Relaxed structures: Pm-3m CsAu(100) on Fd-3m Si(100)

4 cells of CsAu(100) on 5 of Si(100), with [010] along [01-3]; the film is strained by +2.0% and +2.0% in the plane and −1.7% along its normal. The learned potential PET-MAD placed the film on the substrate, for up to three pairs of terminations. DFT then relaxed up to 6 Å on each side of the interface, with the rest of the substrate held and the rest of the film rigid, and the same atoms of each slab alone.

The interface (24 Au, 24 Cs, 10 H and 85 Si atoms), relaxed in r2SCAN+rVV10:
143
Lattice="3.8403 7.6806 0 -7.6806 3.8403 0 0 0 64" pbc="T T F"
H -1.918 1.659 7.764
H -5.758 5.5 7.764
H -1.918 5.5 7.764
H 1.923 5.5 7.764
H -1.918 9.34 7.764
H -5.766 3.691 8.914
H -1.926 3.691 8.914
H -5.766 7.531 8.914
H -1.926 7.531 8.914
H 1.915 7.531 8.914
Si -1.92 2.223 9.138
Si -5.761 6.063 9.138
Si -1.92 6.063 9.138
Si 1.92 6.063 9.138
Si -1.92 9.904 9.138
Si -0.001 1.895 10.429
Si -3.842 5.736 10.429
Si -0.001 5.736 10.429
Si -3.842 9.576 10.429
Si -0.001 9.576 10.429
Si -3.84 3.818 11.786
Si 0 3.818 11.786
Si -3.84 7.658 11.786
Si 0 7.658 11.786
Si -3.84 11.498 11.786
Si -5.761 3.842 13.142
Si -1.921 3.842 13.142
Si 1.92 3.842 13.142
Si -1.921 7.683 13.142
Si 1.92 7.683 13.142
Si -1.92 1.92 14.496
Si -5.76 5.76 14.496
Si -1.92 5.76 14.496
Si 1.92 5.76 14.496
Si -1.92 9.601 14.496
Si -3.84 1.92 15.854
Si 0 1.92 15.854
Si -3.84 5.76 15.854
Si 0 5.76 15.854
Si -3.84 9.601 15.854
Si 0 0 17.212
Si -3.84 3.84 17.212
Si 0 3.84 17.212
Si -3.84 7.681 17.212
Si 0 7.681 17.212
Si -5.76 3.84 18.57
Si -1.92 3.84 18.57
Si 1.92 3.84 18.57
Si -1.92 7.681 18.57
Si 1.92 7.681 18.57
Si -1.92 1.92 19.927
Si -5.76 5.76 19.927
Si -1.92 5.76 19.927
Si 1.92 5.76 19.927
Si -1.92 9.601 19.927
Si -3.84 1.92 21.285
Si 0 1.92 21.285
Si -3.84 5.76 21.285
Si 0 5.76 21.285
Si -3.84 9.601 21.285
Si 0 0 22.643
Si -3.84 3.84 22.643
Si 0 3.84 22.643
Si -3.84 7.681 22.643
Si 0 7.681 22.643
Si -5.76 3.84 24
Si -1.92 3.84 24
Si 1.92 3.84 24
Si -1.92 7.681 24
Si 1.92 7.681 24
Si -1.92 1.92 25.358
Si -5.76 5.76 25.358
Si -1.92 5.76 25.358
Si 1.92 5.76 25.358
Si -1.92 9.601 25.358
Si -0.002 1.842 26.725
Si -3.828 1.971 26.694
Si -0.01 5.709 26.699
Si -3.847 5.852 26.719
Si -3.836 9.597 26.756
Si 0.033 3.756 28.036
Si -3.792 3.928 28.028
Si 0.057 7.689 27.963
Si 3.805 7.63 28.181
Si -3.859 7.726 28.188
Si -5.708 3.911 29.447
Si -1.872 3.871 29.389
Si -1.823 7.613 29.44
Si 1.841 3.872 29.52
Si 1.807 7.563 29.504
Si -0.939 9.604 30.229
Si -2.429 1.938 30.646
Si -1.146 5.726 30.703
Si -5.675 5.783 30.892
Si 1.305 5.709 30.96
Au -3.387 5.874 31.587
Au -0.255 1.837 31.691
Cs -3.528 10.141 33.289
Cs 0.091 7.878 33.683
Cs -1.738 4.092 34.07
Cs -5.577 6.404 34.336
Au -0.851 1.155 35.91
Au -4.738 3.192 35.901
Au -2.618 7.246 35.997
Au 1.13 5.403 36.063
Cs -1.769 4.27 38.046
Cs -5.609 6.19 38.046
Cs 0.151 8.11 38.046
Cs -3.689 10.031 38.046
Au -0.809 1.39 40.115
Au -4.649 3.31 40.115
Au 1.111 5.23 40.115
Au -2.729 7.15 40.115
Cs -1.769 4.27 42.185
Cs -5.609 6.19 42.185
Cs 0.151 8.11 42.185
Cs -3.689 10.031 42.185
Au -0.809 1.39 44.254
Au -4.649 3.31 44.254
Au 1.111 5.23 44.254
Au -2.729 7.15 44.254
Cs -1.769 4.27 46.323
Cs -5.609 6.19 46.323
Cs 0.151 8.11 46.323
Cs -3.689 10.031 46.323
Au -0.809 1.39 48.392
Au -4.649 3.31 48.392
Au 1.111 5.23 48.392
Au -2.729 7.15 48.392
Cs -1.769 4.27 50.462
Cs -5.609 6.19 50.462
Cs 0.151 8.11 50.462
Cs -3.689 10.031 50.462
Au -4.654 3.307 52.45
Au 1.106 5.227 52.45
Au -0.82 1.389 52.549
Au -2.74 7.149 52.549
Cs -1.76 4.275 54.596
Cs -5.61 6.186 54.588
Cs 0.15 8.106 54.588
Cs -3.68 10.036 54.596
Au -4.646 3.315 56.236
Au 1.114 5.235 56.236

The strained slab of Pm-3m CsAu(100) alone (24 Au and 24 Cs atoms), relaxed in r2SCAN+rVV10:
48
Lattice="3.8403 7.6806 0 -7.6806 3.8403 0 0 0 38.4" pbc="T T F"
Au -0.908 1.381 7.279
Au -2.824 7.141 7.304
Cs -1.861 4.259 8.867
Cs -5.711 6.182 8.868
Cs 0.058 8.107 8.87
Cs -3.785 10.028 8.863
Au -4.745 3.306 10.888
Au 1.017 5.225 10.886
Au -0.907 1.385 10.965
Au -2.828 7.145 10.954
Cs -1.867 4.266 12.981
Cs -5.707 6.186 12.981
Cs 0.053 8.106 12.981
Cs -3.787 10.026 12.981
Au -0.906 1.386 15.05
Au -4.747 3.306 15.05
Au 1.014 5.226 15.05
Au -2.827 7.146 15.05
Cs -1.867 4.266 17.119
Cs -5.707 6.186 17.119
Cs 0.053 8.106 17.119
Cs -3.787 10.026 17.119
Au -0.906 1.386 19.189
Au -4.747 3.306 19.189
Au 1.014 5.226 19.189
Au -2.827 7.146 19.189
Cs -1.867 4.266 21.258
Cs -5.707 6.186 21.258
Cs 0.053 8.106 21.258
Cs -3.787 10.026 21.258
Au -0.906 1.386 23.327
Au -4.747 3.306 23.327
Au 1.014 5.226 23.327
Au -2.827 7.146 23.327
Cs -1.867 4.266 25.396
Cs -5.707 6.186 25.396
Cs 0.053 8.106 25.396
Cs -3.787 10.026 25.396
Au -4.752 3.303 27.385
Au 1.009 5.223 27.385
Au -0.917 1.385 27.484
Au -2.837 7.145 27.484
Cs -1.857 4.271 29.53
Cs -5.708 6.181 29.523
Cs 0.053 8.101 29.523
Cs -3.777 10.032 29.53
Au -4.744 3.311 31.171
Au 1.017 5.231 31.171

The interface (24 Au, 24 Cs, 10 H and 85 Si atoms), relaxed in r2SCAN+rVV10:
143
Lattice="3.8403 7.6806 0 -7.6806 3.8403 0 0 0 64" pbc="T T F"
H -1.918 1.659 7.092
H -5.758 5.5 7.092
H -1.918 5.5 7.092
H 1.923 5.5 7.092
H -1.918 9.34 7.092
H -5.766 3.691 8.242
H -1.926 3.691 8.242
H -5.766 7.531 8.242
H -1.926 7.531 8.242
H 1.915 7.531 8.242
Si -1.92 2.223 8.466
Si -5.761 6.063 8.466
Si -1.92 6.063 8.466
Si 1.92 6.063 8.466
Si -1.92 9.904 8.466
Si -0.001 1.895 9.757
Si -3.842 5.736 9.757
Si -0.001 5.736 9.757
Si -3.842 9.576 9.757
Si -0.001 9.576 9.757
Si -3.84 3.818 11.114
Si 0 3.818 11.114
Si -3.84 7.658 11.114
Si 0 7.658 11.114
Si -3.84 11.498 11.114
Si -5.761 3.842 12.47
Si -1.921 3.842 12.47
Si 1.92 3.842 12.47
Si -1.921 7.683 12.47
Si 1.92 7.683 12.47
Si -1.92 1.92 13.824
Si -5.76 5.76 13.824
Si -1.92 5.76 13.824
Si 1.92 5.76 13.824
Si -1.92 9.601 13.824
Si -3.84 1.92 15.182
Si 0 1.92 15.182
Si -3.84 5.76 15.182
Si 0 5.76 15.182
Si -3.84 9.601 15.182
Si 0 0 16.54
Si -3.84 3.84 16.54
Si 0 3.84 16.54
Si -3.84 7.681 16.54
Si 0 7.681 16.54
Si -5.76 3.84 17.898
Si -1.92 3.84 17.898
Si 1.92 3.84 17.898
Si -1.92 7.681 17.898
Si 1.92 7.681 17.898
Si -1.92 1.92 19.255
Si -5.76 5.76 19.255
Si -1.92 5.76 19.255
Si 1.92 5.76 19.255
Si -1.92 9.601 19.255
Si -3.84 1.92 20.613
Si 0 1.92 20.613
Si -3.84 5.76 20.613
Si 0 5.76 20.613
Si -3.84 9.601 20.613
Si 0 0 21.971
Si -3.84 3.84 21.971
Si 0 3.84 21.971
Si -3.84 7.681 21.971
Si 0 7.681 21.971
Si -5.76 3.84 23.328
Si -1.92 3.84 23.328
Si 1.92 3.84 23.328
Si -1.92 7.681 23.328
Si 1.92 7.681 23.328
Si -1.92 1.92 24.686
Si -5.76 5.76 24.686
Si -1.92 5.76 24.686
Si 1.92 5.76 24.686
Si -1.92 9.601 24.686
Si -0.012 1.984 26.047
Si -3.847 5.678 26.024
Si 0 9.531 26.034
Si -3.831 9.659 26.031
Si 0.001 5.773 26.104
Si -3.836 7.662 27.258
Si 0.027 0.088 27.418
Si -3.874 3.733 27.403
Si -0.007 3.857 27.498
Si -0.017 7.683 27.507
Si -5.666 7.592 28.739
Si -1.982 3.692 28.841
Si -5.758 3.851 28.815
Si -2.029 7.757 28.783
Si 1.926 7.862 28.862
Si 2.861 5.817 29.446
Si -2.888 5.726 29.56
Si -5.157 5.739 30.115
Si -2.62 9.633 30.078
Si -1.223 1.944 30.25
Cs -4.186 2.895 32.738
Cs 1.228 4.521 32.67
Au -3.399 9.434 34.393
Au 0.404 7.516 34.514
Au -5.338 5.634 34.667
Au -1.469 3.709 34.858
Cs -0.537 0.726 36.33
Cs -2.464 6.651 36.364
Cs -4.423 2.7 36.589
Cs 1.444 4.691 36.586
Au -1.495 3.692 38.491
Au -5.335 5.613 38.491
Au 0.426 7.533 38.491
Au -3.415 9.453 38.491
Cs -0.534 0.812 40.56
Cs -4.375 2.732 40.56
Cs 1.386 4.653 40.56
Cs -2.455 6.573 40.56
Au -1.495 3.692 42.63
Au -5.335 5.613 42.63
Au 0.426 7.533 42.63
Au -3.415 9.453 42.63
Cs -0.534 0.812 44.699
Cs -4.375 2.732 44.699
Cs 1.386 4.653 44.699
Cs -2.455 6.573 44.699
Au -1.495 3.692 46.768
Au -5.335 5.613 46.768
Au 0.426 7.533 46.768
Au -3.415 9.453 46.768
Cs -0.534 0.812 48.837
Cs -4.375 2.732 48.837
Cs 1.386 4.653 48.837
Cs -2.455 6.573 48.837
Au -1.495 3.692 50.907
Au -5.335 5.613 50.907
Au 0.426 7.533 50.907
Au -3.415 9.453 50.907
Cs -0.532 0.811 52.822
Cs -2.452 6.572 52.822
Cs -4.379 2.732 53.038
Cs 1.382 4.653 53.038
Au -1.5 3.682 54.911
Au -5.331 5.623 54.916
Au 0.43 7.543 54.916
Au -3.421 9.443 54.911
Cs -0.52 0.799 56.756
Cs -2.44 6.559 56.756

The strained slab of Pm-3m CsAu(100) alone (24 Au and 24 Cs atoms), relaxed in r2SCAN+rVV10:
48
Lattice="3.8403 7.6806 0 -7.6806 3.8403 0 0 0 38.4" pbc="T T F"
Cs -4.375 2.705 7.204
Cs 1.385 4.625 7.204
Au -1.501 3.679 8.952
Au -5.345 5.585 8.953
Au 0.416 7.506 8.953
Au -3.421 9.44 8.952
Cs -0.546 0.794 10.835
Cs -2.466 6.555 10.835
Cs -4.383 2.713 11.083
Cs 1.378 4.634 11.083
Au -1.504 3.674 12.993
Au -5.344 5.594 12.993
Au 0.416 7.515 12.993
Au -3.424 9.435 12.993
Cs -0.544 0.794 15.062
Cs -4.384 2.714 15.062
Cs 1.376 4.634 15.062
Cs -2.464 6.554 15.062
Au -1.504 3.674 17.131
Au -5.344 5.594 17.131
Au 0.416 7.515 17.131
Au -3.424 9.435 17.131
Cs -0.544 0.794 19.201
Cs -4.384 2.714 19.201
Cs 1.376 4.634 19.201
Cs -2.464 6.554 19.201
Au -1.504 3.674 21.27
Au -5.344 5.594 21.27
Au 0.416 7.515 21.27
Au -3.424 9.435 21.27
Cs -0.544 0.794 23.339
Cs -4.384 2.714 23.339
Cs 1.376 4.634 23.339
Cs -2.464 6.554 23.339
Au -1.504 3.674 25.408
Au -5.344 5.594 25.408
Au 0.416 7.515 25.408
Au -3.424 9.435 25.408
Cs -0.541 0.793 27.324
Cs -2.461 6.554 27.324
Cs -4.388 2.714 27.54
Cs 1.373 4.634 27.54
Au -1.51 3.664 29.413
Au -5.34 5.605 29.418
Au 0.42 7.525 29.418
Au -3.43 9.424 29.413
Cs -0.529 0.78 31.258
Cs -2.449 6.541 31.258
